Relaxed surfaces of YHf2N3 (C2/m)

Miller indices refer to the conventional cell with roughly a = 5.7 Å, b = 9.8 Å, c = 5.7 Å, beta = 109.4°. A slab's termination, or an adsorbate's site, needn't be the most stable one. Unless it was free, the lattice is the bulk crystal's, which may come from another functional.

A (10-1) slab (16 Hf, 24 N and 8 Y atoms), relaxed in RPBE:
48
Lattice="6.6257 0 0 0 9.9056 0 0 0 22.4579" pbc="T T F"
N 1.782 0 7.746
N 4.836 0 7.725
Y 6.624 1.681 7.687
N 1.71 3.371 7.674
N 4.918 3.365 7.749
N 1.71 6.535 7.674
N 4.918 6.541 7.749
Y 6.624 8.224 7.687
Hf 3.316 1.647 7.858
Hf 3.315 4.953 7.907
Hf 6.61 4.953 7.909
Hf 3.316 8.259 7.858
N 3.346 1.604 9.914
N 3.346 8.302 9.914
N 6.57 1.599 10.006
N 3.406 4.953 10.012
N 6.52 4.953 10.019
N 6.57 8.307 10.006
Hf 1.594 0 10.103
Hf 4.992 0 10.114
Y 1.634 3.291 10.127
Hf 4.979 3.281 10.121
Y 1.634 6.614 10.127
Hf 4.979 6.625 10.121
Y 3.302 1.662 12.331
Hf 6.583 1.672 12.337
Hf 6.57 4.953 12.344
Y 3.302 8.244 12.331
Hf 6.583 8.233 12.337
N 1.531 0 12.446
N 5.042 0 12.439
Hf 3.342 4.953 12.355
N 1.59 3.349 12.543
N 4.992 3.354 12.452
N 1.59 6.557 12.543
N 4.992 6.551 12.452
Hf 4.952 0 14.548
Hf 1.621 0 14.551
Hf 1.62 3.306 14.599
Hf 1.62 6.6 14.599
N 0.018 1.588 14.708
N 0.1 4.953 14.733
N 3.154 4.953 14.712
N 0.018 8.318 14.708
N 3.226 1.582 14.784
Y 4.938 3.271 14.771
Y 4.938 6.634 14.771
N 3.226 8.323 14.784

A (10-1) slab with C added as an adsorbate (1 C, 16 Hf, 24 N and 8 Y atoms), relaxed in RPBE with the first 24 atoms held:
49
Lattice="6.6257 0 0 0 9.9056 0 0 0 22.4579" pbc="T T F"
Y 6.624 1.681 6.437
N 1.71 3.371 6.424
N 1.71 6.535 6.424
Y 6.624 8.224 6.437
N 1.782 0 6.496
N 4.836 0 6.475
N 4.918 3.365 6.499
N 4.918 6.541 6.499
Hf 3.316 1.647 6.608
Hf 3.316 8.259 6.608
Hf 3.315 4.953 6.657
Hf 6.61 4.953 6.659
N 3.346 1.604 8.664
N 3.346 8.302 8.664
N 6.57 1.599 8.756
N 3.406 4.953 8.762
N 6.52 4.953 8.769
N 6.57 8.307 8.756
Hf 1.594 0 8.853
Hf 4.992 0 8.864
Y 1.634 3.291 8.877
Hf 4.979 3.281 8.871
Y 1.634 6.614 8.877
Hf 4.979 6.625 8.871
Y 3.292 1.672 11.1
Hf 6.583 1.68 11.091
Hf 6.556 4.953 11.112
Y 3.292 8.234 11.1
Hf 6.582 8.226 11.091
N 1.532 0 11.224
N 5.03 0 11.22
N 4.986 3.352 11.205
Hf 3.308 4.953 11.165
N 4.986 6.554 11.205
N 1.562 3.331 11.303
N 1.562 6.575 11.303
N 3.197 4.953 13.185
Hf 1.623 0 13.326
Hf 4.945 0 13.318
N 0.062 4.953 13.422
N 3.228 1.549 13.513
N 0.01 1.603 13.481
Hf 1.598 3.326 13.455
Hf 1.599 6.58 13.455
N 0.008 8.303 13.481
N 3.228 8.356 13.513
Y 4.896 3.293 13.636
Y 4.897 6.612 13.635
C 3.042 4.952 14.586

A (10-1) slab with C added as an adsorbate (1 C, 16 Hf, 24 N and 8 Y atoms), relaxed in RPBE with the first 24 atoms held:
49
Lattice="6.6257 0 0 0 9.9056 0 0 0 22.4579" pbc="T T F"
Y 6.624 1.681 6.437
N 1.71 3.371 6.424
N 1.71 6.535 6.424
Y 6.624 8.224 6.437
N 1.782 0 6.496
N 4.836 0 6.475
N 4.918 3.365 6.499
N 4.918 6.541 6.499
Hf 3.316 1.647 6.608
Hf 3.316 8.259 6.608
Hf 3.315 4.953 6.657
Hf 6.61 4.953 6.659
N 3.346 1.604 8.664
N 3.346 8.302 8.664
N 6.57 1.599 8.756
N 3.406 4.953 8.762
N 6.52 4.953 8.769
N 6.57 8.307 8.756
Hf 1.594 0 8.853
Hf 4.992 0 8.864
Y 1.634 3.291 8.877
Hf 4.979 3.281 8.871
Y 1.634 6.614 8.877
Hf 4.979 6.625 8.871
Y 3.311 1.663 11.096
Hf 6.602 1.66 11.124
Hf 3.347 4.945 11.108
Hf 6.577 4.947 11.109
Hf 6.588 8.25 11.097
Y 3.305 8.259 11.101
N 4.988 3.376 11.221
N 4.998 6.553 11.218
N 1.539 9.898 11.201
N 5.045 9.896 11.215
N 1.618 3.367 11.31
N 1.59 6.565 11.306
N 0.015 1.622 13.151
Hf 1.624 0.019 13.444
Hf 4.967 0.024 13.424
Hf 1.632 3.297 13.439
Hf 1.616 6.597 13.358
N 0.033 8.287 13.42
N 3.249 1.58 13.498
N 3.157 4.936 13.484
N 0.105 4.969 13.464
Y 4.94 6.629 13.533
N 3.241 8.342 13.571
Y 4.974 3.243 13.651
C 0.057 1.486 14.561

A (131) slab with C added as an adsorbate (1 C, 16 Hf, 24 N and 8 Y atoms), relaxed in RPBE with the first 24 atoms held:
49
Lattice="7.4033 0 0 2.9881 8.8701 0 0 0 22.4704" pbc="T T F"
N 6.205 0.401 6.439
N 4.806 3.232 6.426
Y 5.57 5.517 6.438
Y 4.097 8.527 6.44
N 1.861 1.93 6.508
N 7.866 4.776 6.509
N 3.241 6.228 6.496
N 6.432 7.813 6.487
Hf 2.565 4.054 6.628
Hf 8.533 7.014 6.617
Hf 4.101 1.119 6.651
Hf 7.049 2.59 6.668
N 2.532 4.093 8.689
N 8.528 6.961 8.676
N 4.008 1.069 8.76
N 7.125 2.625 8.769
N 5.595 5.613 8.766
N 4.173 8.483 8.776
Y 6.32 0.365 8.88
Hf 1.863 1.806 8.875
Y 4.825 3.349 8.879
Hf 7.752 4.818 8.874
Hf 3.416 6.308 8.86
Hf 6.287 7.761 8.858
Hf 4.041 1.098 11.111
Hf 7.077 2.59 11.1
Y 2.615 4.054 11.109
Hf 5.58 5.568 11.139
Y 8.525 7.019 11.099
Hf 4.15 8.496 11.122
N 1.856 1.783 11.211
N 7.736 4.757 11.227
N 3.429 6.333 11.235
N 6.25 7.799 11.213
N 6.316 0.43 11.3
N 4.904 3.286 11.304
N 5.568 5.51 13.165
Hf 6.311 0.379 13.357
N 6.992 2.59 13.43
Hf 7.781 4.808 13.427
Hf 3.35 6.266 13.437
N 4.211 1.167 13.502
Y 1.876 1.872 13.541
Hf 4.903 3.352 13.466
N 2.581 4.161 13.533
N 8.669 7.01 13.531
N 4.007 8.46 13.458
Y 6.332 7.699 13.668
C 5.599 5.376 14.576

A (131) slab with C added as an adsorbate (1 C, 16 Hf, 24 N and 8 Y atoms), relaxed in RPBE with the first 24 atoms held:
49
Lattice="7.4033 0 0 2.9881 8.8701 0 0 0 22.4704" pbc="T T F"
N 6.205 0.401 6.439
N 4.806 3.232 6.426
Y 5.57 5.517 6.438
Y 4.097 8.527 6.44
N 1.861 1.93 6.508
N 7.866 4.776 6.509
N 3.241 6.228 6.496
N 6.432 7.813 6.487
Hf 2.565 4.054 6.628
Hf 8.533 7.014 6.617
Hf 4.101 1.119 6.651
Hf 7.049 2.59 6.668
N 2.532 4.093 8.689
N 8.528 6.961 8.676
N 4.008 1.069 8.76
N 7.125 2.625 8.769
N 5.595 5.613 8.766
N 4.173 8.483 8.776
Y 6.32 0.365 8.88
Hf 1.863 1.806 8.875
Y 4.825 3.349 8.879
Hf 7.752 4.818 8.874
Hf 3.416 6.308 8.86
Hf 6.287 7.761 8.858
Hf 4.049 1.079 11.142
Hf 7.089 2.56 11.096
Y 2.615 4.058 11.086
Hf 5.597 5.615 11.091
Y 8.533 7.07 11.137
Hf 4.138 8.522 11.138
N 1.859 1.791 11.207
N 7.733 4.785 11.198
N 3.451 6.324 11.204
N 6.248 7.799 11.188
N 6.322 0.458 11.28
N 4.916 3.317 11.27
Hf 4.875 3.343 13.332
Hf 7.799 4.792 13.295
Hf 3.411 6.257 13.309
N 4.164 1.247 13.369
N 5.585 5.466 13.445
N 4.021 8.463 13.444
Hf 6.295 0.358 13.488
Y 1.87 1.888 13.53
N 6.971 2.623 13.477
N 2.683 4.128 13.507
C 8.631 6.925 13.644
Y 6.356 7.759 13.671
N 8.392 7.798 14.746

A (131) slab (16 Hf, 24 N and 8 Y atoms), relaxed in RPBE with the first 24 atoms held:
48
Lattice="7.4033 0 0 2.9881 8.8701 0 0 0 22.4704" pbc="T T F"
N 6.205 0.401 6.439
N 4.806 3.232 6.426
Y 5.57 5.517 6.438
Y 4.097 8.527 6.44
N 1.861 1.93 6.508
N 7.866 4.776 6.509
N 3.241 6.228 6.496
N 6.432 7.813 6.487
Hf 2.565 4.054 6.628
Hf 8.533 7.014 6.617
Hf 4.101 1.119 6.651
Hf 7.049 2.59 6.668
N 2.532 4.093 8.689
N 8.528 6.961 8.676
N 4.008 1.069 8.76
N 7.125 2.625 8.769
N 5.595 5.613 8.766
N 4.173 8.483 8.776
Y 6.32 0.365 8.88
Hf 1.863 1.806 8.875
Y 4.825 3.349 8.879
Hf 7.752 4.818 8.874
Hf 3.416 6.308 8.86
Hf 6.287 7.761 8.858
Hf 4.037 1.092 11.105
Hf 7.095 2.582 11.086
Y 2.617 4.055 11.09
Hf 5.587 5.594 11.091
Y 8.53 7.036 11.084
Hf 4.14 8.51 11.107
N 1.855 1.787 11.202
N 7.722 4.778 11.205
N 3.441 6.33 11.216
N 6.257 7.787 11.193
N 6.321 0.44 11.297
N 4.914 3.312 11.286
Hf 4.884 3.345 13.345
Hf 7.801 4.813 13.302
Hf 3.342 6.281 13.321
Hf 6.315 0.388 13.353
N 4.203 1.172 13.471
Y 1.874 1.884 13.53
N 6.982 2.624 13.464
N 2.639 4.167 13.545
N 5.582 5.471 13.457
N 8.644 6.998 13.534
Y 6.337 7.745 13.528
N 4.003 8.458 13.482
